Relaxed surfaces of Ti4SiN3 (R-3m)

Miller indices refer to the conventional cell with roughly a = 3.0 Å, c = 67.5 Å. A slab's termination, or an adsorbate's site, needn't be the most stable one. Unless it was free, the lattice is the bulk crystal's, which may come from another functional.

A (10-14) slab (30 N, 10 Si and 40 Ti atoms), relaxed in r2SCAN:
80
Lattice="2.9769 0 0 0 22.8935 0 0 0 31.3245" pbc="T T F"
Si 0 15.124 7.568
Ti 1.488 17.224 8.117
N 0 18.527 8.577
Ti 1.488 13.267 8.702
Ti 1.488 19.766 9.397
N 0 12.149 9.507
N 0 21.165 9.908
Si 1.488 15.473 9.985
Ti 1.488 11.186 10.644
Ti 0 17.571 10.557
Ti 1.488 22.432 10.694
Ti 0 13.632 11.13
N 0 0.925 11.16
N 1.488 18.879 11.181
N 0 9.987 11.526
Ti 0 20.199 11.876
Ti 1.488 2.185 11.955
N 1.488 12.53 12.11
N 0 3.608 12.433
Si 0 15.845 12.544
N 1.488 21.534 12.491
Ti 1.488 9.018 12.553
Ti 1.488 4.83 13.135
Ti 1.488 17.975 13.051
Ti 0 22.876 13.127
Ti 0 11.448 13.155
Si 0 7.029 13.522
Ti 1.488 13.944 13.629
N 1.488 1.337 13.775
N 0 19.243 13.755
N 1.488 10.331 14.113
Ti 0 2.696 14.404
Ti 1.488 20.577 14.406
N 0 12.932 14.666
N 1.488 4.052 15.016
Si 1.488 16.212 15.005
N 0 21.924 15.032
Ti 0 9.27 15.161
Ti 0 18.3 15.61
Ti 1.488 0.387 15.662
Ti 0 5.368 15.715
Ti 1.488 11.834 15.662
Ti 0 14.397 16.163
N 0 1.743 16.292
Si 1.488 7.456 16.319
N 1.488 19.616 16.308
N 0 10.736 16.659
Ti 1.488 3.091 16.918
Ti 0 20.972 16.92
N 1.488 13.336 17.212
N 1.488 22.33 17.55
N 0 4.425 17.569
Ti 1.488 9.724 17.695
Si 0 16.638 17.803
Ti 0 0.792 18.197
Ti 0 12.22 18.169
Ti 1.488 18.837 18.19
Ti 1.488 5.693 18.274
N 1.488 2.134 18.834
Si 0 7.823 18.78
Ti 1.488 14.65 18.771
N 0 20.06 18.892
N 1.488 11.137 19.214
Ti 0 3.468 19.449
Ti 1.488 21.483 19.369
N 0 13.681 19.799
N 1.488 4.788 20.144
Ti 0 10.036 20.194
N 0 22.742 20.164
Ti 1.488 1.235 20.63
Ti 1.488 12.482 20.68
Ti 0 6.097 20.767
Si 1.488 8.195 21.34
N 0 2.503 21.417
N 0 11.519 21.818
Ti 1.488 3.902 21.928
Ti 1.488 10.4 22.623
N 0 5.141 22.748
Ti 1.488 6.443 23.207
Si 0 8.544 23.756

A (10-11) slab (24 N, 8 Si and 32 Ti atoms), relaxed in r2SCAN with the first 39 atoms held:
64
Lattice="2.9769 0 0 -1.4885 22.6502 0 0 0 29.7115" pbc="T T F"
Ti 1.488 20.326 11.552
Si 1.488 15.902 11.72
Ti 1.488 11.472 11.888
Ti 1.488 2.617 12.225
N 0 21.576 12.365
Ti 0 17.946 12.503
Ti 0 13.924 12.655
N 0 10.282 12.794
N 0 3.876 13.037
Ti 0 0.196 13.176
N 1.488 19.166 13.316
N 1.488 12.76 13.559
Ti 1.488 9.117 13.698
Ti 1.488 5.095 13.85
N 1.488 1.465 13.988
Ti 0 20.424 14.128
Si 0 15.999 14.296
Ti 0 11.57 14.465
Si 0 7.14 14.633
Ti 0 2.715 14.801
N 1.488 21.674 14.941
Ti 1.488 18.044 15.079
Ti 1.488 14.022 15.231
N 1.488 10.38 15.37
N 1.488 3.974 15.613
Ti 1.488 0.293 15.753
N 0 19.264 15.892
N 0 12.857 16.136
Ti 0 9.215 16.274
Ti 0 5.193 16.427
N 0 1.563 16.564
Ti 1.488 20.522 16.705
Si 1.488 16.097 16.873
Ti 1.488 11.667 17.041
Si 1.488 7.238 17.209
Ti 1.488 2.813 17.377
N 0 21.772 17.517
Ti 0 14.12 17.808
N 0 10.478 17.946
Ti 0 17.829 7.556
N 1.488 19.007 8.138
Si 0 15.708 8.913
Ti 0 20.179 9.094
N 1.488 21.53 9.762
Ti 1.488 17.808 9.971
Ti 1.488 13.819 10.227
Ti 1.488 0.043 10.689
N 0 19.061 10.755
N 0 12.592 10.882
N 0 1.407 11.328
Ti 0 0.449 18.222
N 0 4.049 18.19
Ti 1.488 9.315 18.812
N 1.488 13.016 18.754
Ti 1.488 5.274 18.961
N 1.488 1.604 19.179
Ti 0 11.716 19.529
Si 0 7.329 19.726
Ti 0 2.95 19.861
N 1.488 10.63 20.557
N 1.488 4.105 20.81
Ti 0 9.412 21.237
Ti 0 5.367 21.394
Si 1.488 7.421 22.139

A (10-17) slab (30 N, 10 Si and 40 Ti atoms), relaxed in r2SCAN with the first 48 atoms held:
80
Lattice="2.9769 0 0 -1.4885 23.4197 0 0 0 30.5798" pbc="T T F"
N 0 20.678 11.714
Ti 1.488 3.603 11.806
Si 0 5.77 12.119
N 1.488 9.093 12.125
Ti 1.488 22.095 12.226
N 0 11.678 12.327
Si 1.488 15.001 12.333
Ti 0 17.168 12.647
N 1.488 0.093 12.739
N 1.488 18.536 13.172
Ti 0 1.491 13.256
Ti 0 8.155 13.263
Ti 1.488 10.717 13.472
Ti 0 13.278 13.68
Ti 0 19.942 13.687
N 1.488 2.897 13.772
N 1.488 21.34 14.205
Ti 0 4.265 14.297
Si 1.488 6.432 14.61
N 0 9.755 14.617
Ti 0 22.757 14.718
N 1.488 12.34 14.819
Si 0 15.663 14.825
Ti 1.488 17.83 15.138
N 0 0.755 15.23
Ti 1.488 2.153 15.748
N 0 19.198 15.664
Ti 1.488 8.817 15.755
Ti 0 11.379 15.963
Ti 1.488 13.94 16.172
Ti 1.488 20.604 16.179
N 0 3.559 16.263
N 0 22.002 16.697
Ti 1.488 4.928 16.789
Si 0 7.095 17.102
N 1.488 10.417 17.108
Ti 0 0 17.209
N 0 13.003 17.31
Si 1.488 16.325 17.316
Ti 0 18.492 17.63
N 1.488 1.417 17.722
Ti 0 2.815 18.239
Ti 0 9.48 18.247
N 1.488 19.861 18.155
Ti 1.488 12.041 18.455
Ti 0 14.602 18.664
Ti 0 21.267 18.671
N 1.488 4.221 18.755
Si 1.488 13.745 7.562
Ti 0 15.916 7.844
N 1.488 17.273 8.143
Ti 0 18.606 8.82
Ti 0 12 8.885
N 1.488 20.062 9.187
N 1.488 10.966 9.814
Si 0 14.364 9.893
Ti 0 21.417 9.85
Ti 1.488 16.533 10.207
N 1.488 22.861 10.186
N 0 17.902 10.688
Ti 1.488 0.792 10.859
Ti 0 10.127 11.058
N 0 2.273 11.214
Ti 1.488 12.635 11.234
Ti 1.488 19.29 11.232
Ti 0 5.582 19.241
N 1.488 22.649 19.292
Ti 1.488 0.689 19.599
Si 1.488 7.762 19.587
N 0 11.075 19.59
N 1.488 13.734 19.814
N 0 2.053 20.261
Ti 1.488 3.536 20.635
Ti 1.488 10.096 20.699
Ti 0 12.634 20.85
N 0 4.874 21.312
Ti 1.488 6.228 21.611
N 1.488 11.785 22.1
Si 0 8.408 22.353
Ti 0 10.829 23.009
